Relaxed structures from a DFT study of an adlayer of atomic Br on Si-terminated NbSi2(10-12)

They can include metastable forms and reference structures, such as a clean host or a free molecule. Learned potentials proposed many of the starting structures, and made any amorphous part.

A slab (BrNb27Si60), relaxed in rev-vdW-DF2 with the first 45 atoms held:
88
Lattice="14.3393 0 0 -4.658 10.7008 0 0 0 25" pbc="T T F"
Si 10.837 1.617 6
Si 6.56 2.243 6.037
Si -0.275 5.184 6
Si 9.787 5.81 6.037
Si 2.952 8.751 6
Si -1.325 9.377 6.037
Si 13.782 0.504 6.487
Si 2.67 4.071 6.487
Si 5.897 7.638 6.487
Nb 8.364 0.541 6.881
Si 4.105 1.081 6.863
Nb 11.592 4.108 6.881
Si 7.332 4.648 6.863
Nb 0.479 7.674 6.881
Si 10.559 8.215 6.863
Nb 0.284 2.986 7.313
Nb 3.511 6.553 7.313
Nb 6.738 10.12 7.313
Nb 1.702 0.082 7.744
Nb 4.929 3.648 7.744
Nb 8.156 7.215 7.744
Si 9.119 3.031 7.763
Si -1.993 6.598 7.763
Si 1.234 10.165 7.763
Si 12.238 1.901 8.138
Si 1.126 5.468 8.138
Si 4.353 9.035 8.138
Si 6.803 2.023 8.588
Si 2.526 2.649 8.626
Si 10.03 5.59 8.588
Si 5.753 6.216 8.626
Si -1.082 9.157 8.588
Si 8.981 9.783 8.626
Si 9.748 0.911 9.076
Si -1.364 4.478 9.076
Si 1.863 8.045 9.076
Nb 4.331 0.947 9.47
Si 0.071 1.487 9.451
Nb 7.558 4.514 9.47
Si 3.298 5.054 9.451
Nb 10.785 8.081 9.47
Si 6.525 8.621 9.451
Nb 10.589 3.393 9.901
Nb -0.523 6.96 9.901
Nb 2.704 10.526 9.901
Nb 12.006 0.495 10.309
Si 5.101 3.436 10.325
Nb 0.898 4.064 10.302
Si 8.313 6.995 10.318
Nb 4.12 7.629 10.305
Si -2.799 10.557 10.333
Si 8.228 2.3 10.71
Si 11.449 5.87 10.707
Si 0.338 9.437 10.705
Si 12.831 3.076 11.184
Si 1.715 6.64 11.171
Si 9.179 9.562 11.236
Si 4.954 10.21 11.182
Si 2.693 2.412 11.28
Si 5.957 6.002 11.25
Si 8.945 4.903 11.705
Si -2.174 8.469 11.702
Si 5.703 1.296 11.754
Nb 0.291 1.385 12.031
Nb 3.522 4.98 12.018
Nb 6.767 8.517 12.033
Si 10.472 1.901 12.214
Si -0.661 5.47 12.216
Si 2.608 9.013 12.176
Nb 3.36 0.187 12.441
Nb 6.616 3.774 12.401
Nb 9.815 7.343 12.4
Si 12.271 0.229 12.948
Nb 7.976 0.885 12.871
Si 1.117 3.81 12.933
Nb 11.196 4.461 12.867
Si 4.396 7.365 12.948
Nb 0.083 8.014 12.858
Si 4.271 2.781 13.12
Si 7.425 6.206 13.207
Si -3.727 9.773 13.206
Si 12.796 2.596 13.581
Si 8.932 3.297 13.595
Si 1.713 6.183 13.576
Si -2.191 6.874 13.604
Si 4.94 9.735 13.581
Si 1.121 10.316 13.598
Br 3.429 1.51 14.943

A slab (BrNb27Si60), relaxed in rev-vdW-DF2 with the first 45 atoms held:
88
Lattice="14.3393 0 0 -4.658 10.7008 0 0 0 25" pbc="T T F"
Si 10.837 1.617 6
Si 6.56 2.243 6.037
Si -0.275 5.184 6
Si 9.787 5.81 6.037
Si 2.952 8.751 6
Si -1.325 9.377 6.037
Si 13.782 0.504 6.487
Si 2.67 4.071 6.487
Si 5.897 7.638 6.487
Nb 8.364 0.541 6.881
Si 4.105 1.081 6.863
Nb 11.592 4.108 6.881
Si 7.332 4.648 6.863
Nb 0.479 7.674 6.881
Si 10.559 8.215 6.863
Nb 0.284 2.986 7.313
Nb 3.511 6.553 7.313
Nb 6.738 10.12 7.313
Nb 1.702 0.082 7.744
Nb 4.929 3.648 7.744
Nb 8.156 7.215 7.744
Si 9.119 3.031 7.763
Si -1.993 6.598 7.763
Si 1.234 10.165 7.763
Si 12.238 1.901 8.138
Si 1.126 5.468 8.138
Si 4.353 9.035 8.138
Si 6.803 2.023 8.588
Si 2.526 2.649 8.626
Si 10.03 5.59 8.588
Si 5.753 6.216 8.626
Si -1.082 9.157 8.588
Si 8.981 9.783 8.626
Si 9.748 0.911 9.076
Si -1.364 4.478 9.076
Si 1.863 8.045 9.076
Nb 4.331 0.947 9.47
Si 0.071 1.487 9.451
Nb 7.558 4.514 9.47
Si 3.298 5.054 9.451
Nb 10.785 8.081 9.47
Si 6.525 8.621 9.451
Nb 10.589 3.393 9.901
Nb -0.523 6.96 9.901
Nb 2.704 10.526 9.901
Nb 12.007 0.495 10.315
Si 5.078 3.419 10.318
Nb 0.892 4.059 10.307
Si 8.31 6.995 10.316
Nb 4.118 7.625 10.309
Si -2.798 10.56 10.317
Si 8.223 2.293 10.713
Si 11.444 5.879 10.72
Si 0.333 9.438 10.71
Si 12.837 3.063 11.158
Si 5.956 6.002 11.229
Si 1.725 6.627 11.176
Si 4.953 10.195 11.189
Si 2.727 2.43 11.253
Si 9.178 9.57 11.256
Si 5.7 1.325 11.712
Si 8.948 4.905 11.717
Si -2.175 8.464 11.693
Nb 0.315 1.379 12.029
Nb 3.541 4.944 12.034
Nb 6.767 8.515 12.033
Si 10.475 1.898 12.221
Si -0.665 5.462 12.194
Si 2.57 9.014 12.21
Nb 3.351 0.202 12.406
Nb 6.555 3.785 12.407
Nb 9.805 7.346 12.397
Nb 7.951 0.833 12.847
Si 1.159 3.796 12.938
Nb 11.209 4.453 12.895
Si 4.397 7.328 12.95
Nb 0.073 8.004 12.856
Si 12.273 0.219 12.96
Si 4.202 2.635 13.208
Si 7.371 6.229 13.208
Si -3.672 9.767 13.2
Si 12.883 2.622 13.539
Si 8.81 3.174 13.523
Si 1.705 6.169 13.575
Si -2.201 6.904 13.598
Si 4.88 9.668 13.581
Si 1.023 10.414 13.598
Br 9.94 4.186 15.343

A slab (BrNb27Si60), relaxed in rev-vdW-DF2 with the first 45 atoms held:
88
Lattice="14.3393 0 0 -4.658 10.7008 0 0 0 25" pbc="T T F"
Si 10.837 1.617 6
Si 6.56 2.243 6.037
Si -0.275 5.184 6
Si 9.787 5.81 6.037
Si 2.952 8.751 6
Si -1.325 9.377 6.037
Si 13.782 0.504 6.487
Si 2.67 4.071 6.487
Si 5.897 7.638 6.487
Nb 8.364 0.541 6.881
Si 4.105 1.081 6.863
Nb 11.592 4.108 6.881
Si 7.332 4.648 6.863
Nb 0.479 7.674 6.881
Si 10.559 8.215 6.863
Nb 0.284 2.986 7.313
Nb 3.511 6.553 7.313
Nb 6.738 10.12 7.313
Nb 1.702 0.082 7.744
Nb 4.929 3.648 7.744
Nb 8.156 7.215 7.744
Si 9.119 3.031 7.763
Si -1.993 6.598 7.763
Si 1.234 10.165 7.763
Si 12.238 1.901 8.138
Si 1.126 5.468 8.138
Si 4.353 9.035 8.138
Si 6.803 2.023 8.588
Si 2.526 2.649 8.626
Si 10.03 5.59 8.588
Si 5.753 6.216 8.626
Si -1.082 9.157 8.588
Si 8.981 9.783 8.626
Si 9.748 0.911 9.076
Si -1.364 4.478 9.076
Si 1.863 8.045 9.076
Nb 4.331 0.947 9.47
Si 0.071 1.487 9.451
Nb 7.558 4.514 9.47
Si 3.298 5.054 9.451
Nb 10.785 8.081 9.47
Si 6.525 8.621 9.451
Nb 10.589 3.393 9.901
Nb -0.523 6.96 9.901
Nb 2.704 10.526 9.901
Nb 12.002 0.495 10.307
Si 5.093 3.424 10.323
Si 8.301 6.985 10.321
Nb 4.122 7.628 10.308
Si -2.813 10.55 10.321
Nb 0.903 4.071 10.381
Si 8.217 2.304 10.714
Si 11.418 5.876 10.713
Si 0.331 9.444 10.715
Si 2.791 2.398 11.14
Si 12.853 3.089 11.217
Si 5.964 5.997 11.249
Si 1.758 6.716 11.205
Si 9.175 9.559 11.24
Si 4.951 10.199 11.174
Si 5.714 1.324 11.69
Si 8.92 4.892 11.717
Si -2.193 8.464 11.713
Nb 0.3 1.359 12.039
Nb 3.547 4.94 12.027
Nb 6.763 8.514 12.032
Si 10.457 1.898 12.205
Si -0.762 5.468 12.157
Si 2.574 9.038 12.193
Nb 3.342 0.21 12.405
Nb 6.571 3.768 12.417
Nb 9.788 7.34 12.405
Si 12.259 0.197 12.946
Nb 7.961 0.879 12.87
Nb 11.169 4.444 12.876
Si 4.426 7.323 12.947
Nb 0.057 8.036 12.888
Si 1.572 3.37 13.099
Si 4.161 2.635 13.234
Si 7.411 6.195 13.227
Si -3.709 9.754 13.21
Si 1.359 5.683 13.334
Si 12.719 2.525 13.592
Si 8.897 3.285 13.604
Si -2.253 6.87 13.594
Si 4.939 9.733 13.563
Si 1.018 10.453 13.587
Br 1.206 7.133 15.265

A slab (BrNb27Si60), relaxed in rev-vdW-DF2 with the first 45 atoms held:
88
Lattice="14.3393 0 0 -4.658 10.7008 0 0 0 25" pbc="T T F"
Si 10.837 1.617 6
Si 6.56 2.243 6.037
Si -0.275 5.184 6
Si 9.787 5.81 6.037
Si 2.952 8.751 6
Si -1.325 9.377 6.037
Si 13.782 0.504 6.487
Si 2.67 4.071 6.487
Si 5.897 7.638 6.487
Nb 8.364 0.541 6.881
Si 4.105 1.081 6.863
Nb 11.592 4.108 6.881
Si 7.332 4.648 6.863
Nb 0.479 7.674 6.881
Si 10.559 8.215 6.863
Nb 0.284 2.986 7.313
Nb 3.511 6.553 7.313
Nb 6.738 10.12 7.313
Nb 1.702 0.082 7.744
Nb 4.929 3.648 7.744
Nb 8.156 7.215 7.744
Si 9.119 3.031 7.763
Si -1.993 6.598 7.763
Si 1.234 10.165 7.763
Si 12.238 1.901 8.138
Si 1.126 5.468 8.138
Si 4.353 9.035 8.138
Si 6.803 2.023 8.588
Si 2.526 2.649 8.626
Si 10.03 5.59 8.588
Si 5.753 6.216 8.626
Si -1.082 9.157 8.588
Si 8.981 9.783 8.626
Si 9.748 0.911 9.076
Si -1.364 4.478 9.076
Si 1.863 8.045 9.076
Nb 4.331 0.947 9.47
Si 0.071 1.487 9.451
Nb 7.558 4.514 9.47
Si 3.298 5.054 9.451
Nb 10.785 8.081 9.47
Si 6.525 8.621 9.451
Nb 10.589 3.393 9.901
Nb -0.523 6.96 9.901
Nb 2.704 10.526 9.901
Nb 12.007 0.489 10.312
Si 5.079 3.419 10.322
Nb 0.892 4.06 10.311
Si 8.335 7.004 10.339
Nb 4.118 7.633 10.303
Si -2.802 10.565 10.322
Si 8.218 2.305 10.713
Si 11.446 5.863 10.744
Si 0.331 9.443 10.702
Si 12.839 3.059 11.176
Si 5.927 5.984 11.196
Si 1.728 6.633 11.168
Si 4.95 10.198 11.178
Si 2.726 2.432 11.257
Si 9.193 9.549 11.255
Si 5.697 1.326 11.713
Si 8.928 4.894 11.668
Si -2.182 8.47 11.701
Nb 0.307 1.379 12.043
Nb 3.533 4.948 12.036
Nb 6.754 8.516 12.033
Si 10.505 1.864 12.205
Si -0.628 5.442 12.19
Si 2.578 9.026 12.204
Nb 3.351 0.203 12.412
Nb 6.571 3.776 12.409
Nb 9.809 7.313 12.505
Nb 7.954 0.85 12.859
Si 1.168 3.808 12.949
Nb 11.159 4.492 12.926
Si 4.39 7.348 12.935
Nb 0.106 8.035 12.852
Si 12.301 0.208 12.957
Si 4.196 2.636 13.216
Si 7.323 6.229 13.167
Si -3.692 9.784 13.224
Si 8.893 3.182 13.492
Si 12.823 2.638 13.577
Si 1.75 6.215 13.569
Si -2.069 6.881 13.567
Si 4.907 9.708 13.576
Si 1.032 10.433 13.607
Br 9.755 5.878 14.926

A slab (BrNb27Si60), relaxed in rev-vdW-DF2 with the first 45 atoms held:
88
Lattice="14.3393 0 0 -4.658 10.7008 0 0 0 25" pbc="T T F"
Si 10.837 1.617 6
Si 6.56 2.243 6.037
Si -0.275 5.184 6
Si 9.787 5.81 6.037
Si 2.952 8.751 6
Si -1.325 9.377 6.037
Si 13.782 0.504 6.487
Si 2.67 4.071 6.487
Si 5.897 7.638 6.487
Nb 8.364 0.541 6.881
Si 4.105 1.081 6.863
Nb 11.592 4.108 6.881
Si 7.332 4.648 6.863
Nb 0.479 7.674 6.881
Si 10.559 8.215 6.863
Nb 0.284 2.986 7.313
Nb 3.511 6.553 7.313
Nb 6.738 10.12 7.313
Nb 1.702 0.082 7.744
Nb 4.929 3.648 7.744
Nb 8.156 7.215 7.744
Si 9.119 3.031 7.763
Si -1.993 6.598 7.763
Si 1.234 10.165 7.763
Si 12.238 1.901 8.138
Si 1.126 5.468 8.138
Si 4.353 9.035 8.138
Si 6.803 2.023 8.588
Si 2.526 2.649 8.626
Si 10.03 5.59 8.588
Si 5.753 6.216 8.626
Si -1.082 9.157 8.588
Si 8.981 9.783 8.626
Si 9.748 0.911 9.076
Si -1.364 4.478 9.076
Si 1.863 8.045 9.076
Nb 4.331 0.947 9.47
Si 0.071 1.487 9.451
Nb 7.558 4.514 9.47
Si 3.298 5.054 9.451
Nb 10.785 8.081 9.47
Si 6.525 8.621 9.451
Nb 10.589 3.393 9.901
Nb -0.523 6.96 9.901
Nb 2.704 10.526 9.901
Nb 12.005 0.491 10.309
Si 5.105 3.437 10.339
Nb 0.882 4.065 10.304
Si 8.311 6.985 10.323
Nb 4.122 7.624 10.304
Si -2.804 10.552 10.322
Si 8.216 2.308 10.725
Si 11.446 5.871 10.71
Si 0.336 9.436 10.709
Si 2.675 2.403 11.178
Si 12.835 3.066 11.175
Si 1.713 6.64 11.178
Si 4.949 10.197 11.176
Si 5.943 5.98 11.271
Si 9.179 9.561 11.26
Si 5.715 1.325 11.724
Si 8.931 4.87 11.719
Si -2.174 8.453 11.709
Nb 0.307 1.38 12.036
Nb 3.511 4.945 12.013
Nb 6.765 8.513 12.034
Si 10.474 1.892 12.207
Si -0.646 5.46 12.214
Si 2.581 9.023 12.205
Nb 3.355 0.203 12.407
Nb 9.815 7.332 12.407
Nb 6.579 3.764 12.487
Si 12.261 0.23 12.944
Nb 7.979 0.865 12.866
Si 1.166 3.781 12.945
Nb 11.199 4.449 12.862
Si 4.381 7.317 12.948
Nb 0.081 8.016 12.863
Si 4.144 2.66 13.171
Si 7.468 6.231 13.192
Si -3.663 9.769 13.203
Si 12.828 2.608 13.57
Si 8.969 3.267 13.611
Si 1.685 6.158 13.572
Si -2.189 6.855 13.601
Si 4.926 9.702 13.566
Si 1.044 10.387 13.598
Br 5.529 3.244 15.093

A slab (Br4Nb27Si60), relaxed in rev-vdW-DF2 with the first 45 atoms held:
91
Lattice="14.3393 0 0 -4.658 10.7008 0 0 0 25" pbc="T T F"
Si 10.837 1.617 6
Si 6.56 2.243 6.037
Si -0.275 5.184 6
Si 9.787 5.81 6.037
Si 2.952 8.751 6
Si -1.325 9.377 6.037
Si 13.782 0.504 6.487
Si 2.67 4.071 6.487
Si 5.897 7.638 6.487
Nb 8.364 0.541 6.881
Si 4.105 1.081 6.863
Nb 11.592 4.108 6.881
Si 7.332 4.648 6.863
Nb 0.479 7.674 6.881
Si 10.559 8.215 6.863
Nb 0.284 2.986 7.313
Nb 3.511 6.553 7.313
Nb 6.738 10.12 7.313
Nb 1.702 0.082 7.744
Nb 4.929 3.648 7.744
Nb 8.156 7.215 7.744
Si 9.119 3.031 7.763
Si -1.993 6.598 7.763
Si 1.234 10.165 7.763
Si 12.238 1.901 8.138
Si 1.126 5.468 8.138
Si 4.353 9.035 8.138
Si 6.803 2.023 8.588
Si 2.526 2.649 8.626
Si 10.03 5.59 8.588
Si 5.753 6.216 8.626
Si -1.082 9.157 8.588
Si 8.981 9.783 8.626
Si 9.748 0.911 9.076
Si -1.364 4.478 9.076
Si 1.863 8.045 9.076
Nb 4.331 0.947 9.47
Si 0.071 1.487 9.451
Nb 7.558 4.514 9.47
Si 3.298 5.054 9.451
Nb 10.785 8.081 9.47
Si 6.525 8.621 9.451
Nb 10.589 3.393 9.901
Nb -0.523 6.96 9.901
Nb 2.704 10.526 9.901
Nb 12.007 0.497 10.291
Si 5.1 3.44 10.331
Nb 0.895 4.064 10.292
Si 8.336 6.997 10.33
Nb 4.126 7.63 10.299
Si -2.787 10.561 10.335
Si 8.223 2.308 10.707
Si 11.449 5.867 10.7
Si 0.342 9.425 10.705
Si 4.946 10.204 11.144
Si 2.698 2.417 11.244
Si 12.827 3.078 11.162
Si 1.716 6.647 11.178
Si 5.922 5.984 11.266
Si 9.151 9.544 11.256
Si 5.742 1.321 11.733
Si 8.95 4.874 11.727
Si -2.174 8.436 11.742
Nb 0.277 1.403 12.002
Nb 3.507 4.974 12.003
Nb 6.741 8.532 12.002
Si 10.481 1.868 12.154
Si -0.633 5.44 12.169
Si 2.618 9.013 12.201
Nb 3.364 0.213 12.447
Nb 6.613 3.769 12.425
Nb 9.838 7.326 12.438
Nb 0.079 7.968 12.847
Si 12.25 0.247 12.924
Nb 8.002 0.877 12.88
Si 1.117 3.792 12.932
Nb 11.203 4.438 12.854
Si 4.362 7.368 12.946
Si 4.235 2.785 13.116
Si 7.493 6.334 13.118
Si -3.638 9.904 13.116
Si 5.041 9.777 13.538
Si 1.019 10.26 13.507
Si 12.844 2.618 13.578
Si 9.029 3.217 13.583
Si 1.664 6.11 13.589
Si -2.107 6.759 13.597
Br 3.277 1.571 14.929
Br 6.684 5.058 14.958
Br 9.885 8.657 14.96
Br 6.772 0.574 15.348

A slab (Br4Nb27Si60), relaxed in rev-vdW-DF2 with the first 45 atoms held:
91
Lattice="14.3393 0 0 -4.658 10.7008 0 0 0 25" pbc="T T F"
Si 10.837 1.617 6
Si 6.56 2.243 6.037
Si -0.275 5.184 6
Si 9.787 5.81 6.037
Si 2.952 8.751 6
Si -1.325 9.377 6.037
Si 13.782 0.504 6.487
Si 2.67 4.071 6.487
Si 5.897 7.638 6.487
Nb 8.364 0.541 6.881
Si 4.105 1.081 6.863
Nb 11.592 4.108 6.881
Si 7.332 4.648 6.863
Nb 0.479 7.674 6.881
Si 10.559 8.215 6.863
Nb 0.284 2.986 7.313
Nb 3.511 6.553 7.313
Nb 6.738 10.12 7.313
Nb 1.702 0.082 7.744
Nb 4.929 3.648 7.744
Nb 8.156 7.215 7.744
Si 9.119 3.031 7.763
Si -1.993 6.598 7.763
Si 1.234 10.165 7.763
Si 12.238 1.901 8.138
Si 1.126 5.468 8.138
Si 4.353 9.035 8.138
Si 6.803 2.023 8.588
Si 2.526 2.649 8.626
Si 10.03 5.59 8.588
Si 5.753 6.216 8.626
Si -1.082 9.157 8.588
Si 8.981 9.783 8.626
Si 9.748 0.911 9.076
Si -1.364 4.478 9.076
Si 1.863 8.045 9.076
Nb 4.331 0.947 9.47
Si 0.071 1.487 9.451
Nb 7.558 4.514 9.47
Si 3.298 5.054 9.451
Nb 10.785 8.081 9.47
Si 6.525 8.621 9.451
Nb 10.589 3.393 9.901
Nb -0.523 6.96 9.901
Nb 2.704 10.526 9.901
Nb 12.008 0.497 10.302
Si 5.084 3.424 10.299
Nb 0.893 4.061 10.306
Si 8.312 6.989 10.313
Nb 4.119 7.628 10.308
Si -2.795 10.574 10.309
Si 8.218 2.297 10.713
Si 11.449 5.862 10.71
Si 0.342 9.43 10.713
Si 2.734 2.445 11.229
Si 12.832 3.062 11.154
Si 5.956 6.004 11.208
Si 1.734 6.624 11.152
Si 4.948 10.192 11.157
Si 9.15 9.559 11.251
Si 5.719 1.354 11.714
Si 8.934 4.925 11.714
Si -2.16 8.459 11.739
Nb 0.303 1.402 12.014
Nb 3.555 4.938 12.023
Nb 6.756 8.51 12.02
Si 10.447 1.876 12.195
Si -0.621 5.423 12.174
Si 2.586 9.004 12.191
Nb 3.356 0.228 12.381
Nb 6.55 3.798 12.38
Nb 9.785 7.35 12.412
Si 12.221 0.226 12.942
Nb 7.967 0.836 12.875
Nb 11.184 4.401 12.867
Nb 0.097 7.965 12.871
Si 1.19 3.766 12.955
Si 4.407 7.331 12.953
Si -3.648 9.904 13.12
Si 4.149 2.652 13.217
Si 7.316 6.223 13.217
Si 12.844 2.567 13.54
Si 8.814 3.187 13.505
Si 1.764 6.13 13.533
Si -2.23 6.692 13.476
Si 4.965 9.693 13.538
Si 0.954 10.313 13.501
Br 9.684 8.646 14.908
Br 9.916 4.197 15.338
Br -1.141 7.637 15.343
Br 6.714 0.573 15.355

A slab (Br4Nb27Si60), relaxed in rev-vdW-DF2 with the first 45 atoms held:
91
Lattice="14.3393 0 0 -4.658 10.7008 0 0 0 25" pbc="T T F"
Si 10.837 1.617 6
Si 6.56 2.243 6.037
Si -0.275 5.184 6
Si 9.787 5.81 6.037
Si 2.952 8.751 6
Si -1.325 9.377 6.037
Si 13.782 0.504 6.487
Si 2.67 4.071 6.487
Si 5.897 7.638 6.487
Nb 8.364 0.541 6.881
Si 4.105 1.081 6.863
Nb 11.592 4.108 6.881
Si 7.332 4.648 6.863
Nb 0.479 7.674 6.881
Si 10.559 8.215 6.863
Nb 0.284 2.986 7.313
Nb 3.511 6.553 7.313
Nb 6.738 10.12 7.313
Nb 1.702 0.082 7.744
Nb 4.929 3.648 7.744
Nb 8.156 7.215 7.744
Si 9.119 3.031 7.763
Si -1.993 6.598 7.763
Si 1.234 10.165 7.763
Si 12.238 1.901 8.138
Si 1.126 5.468 8.138
Si 4.353 9.035 8.138
Si 6.803 2.023 8.588
Si 2.526 2.649 8.626
Si 10.03 5.59 8.588
Si 5.753 6.216 8.626
Si -1.082 9.157 8.588
Si 8.981 9.783 8.626
Si 9.748 0.911 9.076
Si -1.364 4.478 9.076
Si 1.863 8.045 9.076
Nb 4.331 0.947 9.47
Si 0.071 1.487 9.451
Nb 7.558 4.514 9.47
Si 3.298 5.054 9.451
Nb 10.785 8.081 9.47
Si 6.525 8.621 9.451
Nb 10.589 3.393 9.901
Nb -0.523 6.96 9.901
Nb 2.704 10.526 9.901
Nb 12.009 0.498 10.301
Si 5.097 3.428 10.313
Nb 0.897 4.062 10.298
Si 8.311 6.992 10.316
Nb 4.117 7.629 10.297
Si -2.782 10.575 10.326
Si 8.227 2.292 10.704
Si 11.45 5.862 10.709
Si 0.338 9.442 10.708
Si 1.725 6.626 11.139
Si 12.825 3.072 11.158
Si 5.961 6.002 11.212
Si 9.145 9.556 11.244
Si 4.953 10.2 11.174
Si 2.697 2.418 11.273
Si 5.711 1.302 11.739
Si 8.942 4.923 11.721
Si -2.148 8.459 11.724
Nb 0.281 1.405 12.003
Nb 3.533 4.962 12.01
Nb 6.751 8.512 12.024
Si 2.596 8.993 12.147
Si 10.46 1.885 12.213
Si -0.623 5.438 12.186
Nb 3.379 0.198 12.426
Nb 6.588 3.789 12.389
Nb 9.789 7.355 12.411
Nb 7.96 0.835 12.846
Si 12.211 0.234 12.944
Si 1.143 3.806 12.941
Nb 11.193 4.412 12.874
Si 4.404 7.348 12.936
Nb 0.108 8.001 12.875
Si 4.275 2.761 13.124
Si -3.66 9.91 13.111
Si 7.328 6.224 13.22
Si 12.858 2.582 13.547
Si 8.835 3.183 13.521
Si 1.823 6.219 13.535
Si -2.227 6.711 13.482
Si 4.908 9.687 13.581
Si 1.133 10.329 13.586
Br 9.69 8.681 14.908
Br 3.434 1.467 14.954
Br -1.15 7.709 15.33
Br 9.945 4.203 15.354

A slab (Br4Nb27Si60), relaxed in rev-vdW-DF2 with the first 45 atoms held:
91
Lattice="14.3393 0 0 -4.658 10.7008 0 0 0 25" pbc="T T F"
Si 10.837 1.617 6
Si 6.56 2.243 6.037
Si -0.275 5.184 6
Si 9.787 5.81 6.037
Si 2.952 8.751 6
Si -1.325 9.377 6.037
Si 13.782 0.504 6.487
Si 2.67 4.071 6.487
Si 5.897 7.638 6.487
Nb 8.364 0.541 6.881
Si 4.105 1.081 6.863
Nb 11.592 4.108 6.881
Si 7.332 4.648 6.863
Nb 0.479 7.674 6.881
Si 10.559 8.215 6.863
Nb 0.284 2.986 7.313
Nb 3.511 6.553 7.313
Nb 6.738 10.12 7.313
Nb 1.702 0.082 7.744
Nb 4.929 3.648 7.744
Nb 8.156 7.215 7.744
Si 9.119 3.031 7.763
Si -1.993 6.598 7.763
Si 1.234 10.165 7.763
Si 12.238 1.901 8.138
Si 1.126 5.468 8.138
Si 4.353 9.035 8.138
Si 6.803 2.023 8.588
Si 2.526 2.649 8.626
Si 10.03 5.59 8.588
Si 5.753 6.216 8.626
Si -1.082 9.157 8.588
Si 8.981 9.783 8.626
Si 9.748 0.911 9.076
Si -1.364 4.478 9.076
Si 1.863 8.045 9.076
Nb 4.331 0.947 9.47
Si 0.071 1.487 9.451
Nb 7.558 4.514 9.47
Si 3.298 5.054 9.451
Nb 10.785 8.081 9.47
Si 6.525 8.621 9.451
Nb 10.589 3.393 9.901
Nb -0.523 6.96 9.901
Nb 2.704 10.526 9.901
Nb 12.005 0.496 10.292
Si 5.092 3.427 10.313
Nb 0.893 4.062 10.307
Si 8.33 6.995 10.33
Nb 4.124 7.631 10.302
Si -2.799 10.573 10.311
Si 8.216 2.308 10.708
Si 11.453 5.86 10.705
Si 0.344 9.429 10.711
Si 4.938 10.2 11.148
Si 2.733 2.443 11.217
Si 12.834 3.068 11.172
Si 1.728 6.635 11.158
Si 5.92 5.982 11.256
Si 9.153 9.553 11.251
Si 5.733 1.357 11.704
Si 8.93 4.87 11.739
Si -2.155 8.456 11.747
Nb 0.299 1.405 12.012
Nb 3.536 4.943 12.018
Nb 6.735 8.534 12.002
Si 10.457 1.867 12.148
Si -0.607 5.43 12.188
Si 2.583 9.022 12.204
Nb 3.361 0.233 12.376
Nb 6.581 3.771 12.404
Nb 9.815 7.343 12.447
Nb 11.181 4.394 12.839
Si 12.235 0.225 12.928
Nb 7.98 0.877 12.885
Si 4.352 7.372 12.941
Nb 0.103 7.975 12.876
Si 1.184 3.765 12.963
Si 7.468 6.327 13.113
Si -3.645 9.914 13.121
Si 4.122 2.658 13.214
Si 1.751 6.121 13.538
Si -2.21 6.679 13.498
Si 5.008 9.764 13.542
Si 0.953 10.332 13.509
Si 12.776 2.543 13.583
Si 9.001 3.211 13.591
Br 6.641 5.056 14.945
Br 9.728 8.674 14.928
Br 6.697 0.652 15.343
Br -1.107 7.638 15.36

A slab (Br6Nb27Si60), relaxed in rev-vdW-DF2 with the first 45 atoms held:
93
Lattice="14.3393 0 0 -4.658 10.7008 0 0 0 25" pbc="T T F"
Si 10.837 1.617 6
Si 6.56 2.243 6.037
Si -0.275 5.184 6
Si 9.787 5.81 6.037
Si 2.952 8.751 6
Si -1.325 9.377 6.037
Si 13.782 0.504 6.487
Si 2.67 4.071 6.487
Si 5.897 7.638 6.487
Nb 8.364 0.541 6.881
Si 4.105 1.081 6.863
Nb 11.592 4.108 6.881
Si 7.332 4.648 6.863
Nb 0.479 7.674 6.881
Si 10.559 8.215 6.863
Nb 0.284 2.986 7.313
Nb 3.511 6.553 7.313
Nb 6.738 10.12 7.313
Nb 1.702 0.082 7.744
Nb 4.929 3.648 7.744
Nb 8.156 7.215 7.744
Si 9.119 3.031 7.763
Si -1.993 6.598 7.763
Si 1.234 10.165 7.763
Si 12.238 1.901 8.138
Si 1.126 5.468 8.138
Si 4.353 9.035 8.138
Si 6.803 2.023 8.588
Si 2.526 2.649 8.626
Si 10.03 5.59 8.588
Si 5.753 6.216 8.626
Si -1.082 9.157 8.588
Si 8.981 9.783 8.626
Si 9.748 0.911 9.076
Si -1.364 4.478 9.076
Si 1.863 8.045 9.076
Nb 4.331 0.947 9.47
Si 0.071 1.487 9.451
Nb 7.558 4.514 9.47
Si 3.298 5.054 9.451
Nb 10.785 8.081 9.47
Si 6.525 8.621 9.451
Nb 10.589 3.393 9.901
Nb -0.523 6.96 9.901
Nb 2.704 10.526 9.901
Nb 12.007 0.496 10.291
Si 5.098 3.436 10.319
Nb 0.895 4.063 10.291
Si 8.326 7.003 10.319
Nb 4.122 7.63 10.291
Si -2.786 10.569 10.319
Si 8.226 2.296 10.707
Si 11.453 5.863 10.707
Si 0.341 9.43 10.707
Si 12.833 3.068 11.148
Si 1.72 6.635 11.148
Si 4.947 10.202 11.148
Si 2.691 2.417 11.236
Si 5.918 5.984 11.236
Si 9.146 9.551 11.236
Si 5.738 1.324 11.73
Si 8.965 4.891 11.73
Si -2.147 8.457 11.73
Nb 0.285 1.394 11.992
Nb 3.512 4.962 11.991
Nb 6.74 8.528 11.991
Si 10.49 1.857 12.171
Si -0.622 5.424 12.171
Si 2.605 8.99 12.171
Nb 3.357 0.219 12.424
Nb 6.584 3.786 12.424
Nb 9.811 7.353 12.425
Si 12.237 0.219 12.936
Nb 7.986 0.828 12.863
Si 1.125 3.786 12.936
Nb 11.213 4.394 12.864
Si 4.351 7.353 12.936
Nb 0.1 7.962 12.864
Si 4.226 2.768 13.105
Si 7.453 6.335 13.106
Si -3.659 9.902 13.106
Si 12.879 2.564 13.541
Si 8.904 3.123 13.486
Si 1.767 6.131 13.542
Si -2.209 6.69 13.486
Si 4.994 9.697 13.542
Si 1.019 10.257 13.485
Br 3.282 1.54 14.924
Br 6.509 5.107 14.924
Br 9.736 8.674 14.925
Br 6.765 0.517 15.347
Br 9.992 4.084 15.347
Br -1.121 7.651 15.347
